Relaxed crystal structures

Gd2RuH6 (Fm-3m), relaxed in r2SCAN:
{"group": "Fm-3m", "cell": {"a": 7.198}, "sites": [["Gd", "8c", 0.25, 0.25, 0.25], ["Ru", "4a", 0, 0, 0], ["H", "24e", 0.2405, 0, 0]]}

Mg2TiH6 (Immm), relaxed in r2SCAN:
{"group": "Immm", "cell": {"a": 3.23, "b": 9.837, "c": 4.595}, "sites": [["Ti", "2a", 0, 0, 0], ["Mg", "4g", 0, 0.3353, 0], ["H", "4j", 0.5, 0, 0.2347], ["H", "8l", 0, 0.161, 0.2416]]}

TiV2H6 (Immm), no spin, relaxed in r2SCAN:
{"group": "Immm", "cell": {"a": 3.01, "b": 9.034, "c": 4.259}, "sites": [["Ti", "2a", 0, 0, 0], ["V", "4g", 0, 0.3301, 0], ["H", "4j", 0.5, 0, 0.2641], ["H", "8l", 0, 0.1699, 0.2568]]}

V2CrH6 (Immm), relaxed in r2SCAN:
{"group": "Immm", "cell": {"a": 3.106, "b": 9.143, "c": 4.196}, "sites": [["Cr", "2a", 0, 0, 0], ["V", "4g", 0, 0.3312, 0], ["H", "4j", 0.5, 0, 0.258], ["H", "8l", 0, 0.1688, 0.2577]]}

V2NiH6 (Immm), relaxed in r2SCAN:
{"group": "Immm", "cell": {"a": 3.103, "b": 8.737, "c": 4.189}, "sites": [["Ni", "2a", 0, 0, 0], ["V", "4g", 0, 0.334, 0], ["H", "4j", 0.5, 0, 0.2366], ["H", "8l", 0, 0.1623, 0.2531]]}

V2CoH6 (Immm), relaxed in r2SCAN:
{"group": "Immm", "cell": {"a": 3.011, "b": 8.843, "c": 4.246}, "sites": [["Co", "2a", 0, 0, 0], ["V", "4g", 0, 0.336, 0], ["H", "4j", 0.5, 0, 0.2318], ["H", "8l", 0, 0.1618, 0.2439]]}

V2BeH6 (Immm), relaxed in r2SCAN:
{"group": "Immm", "cell": {"a": 3.013, "b": 8.606, "c": 4.133}, "sites": [["Be", "2a", 0, 0, 0], ["V", "4g", 0, 0.3351, 0], ["H", "4j", 0.5, 0, 0.2353], ["H", "8l", 0, 0.1591, 0.2487]]}
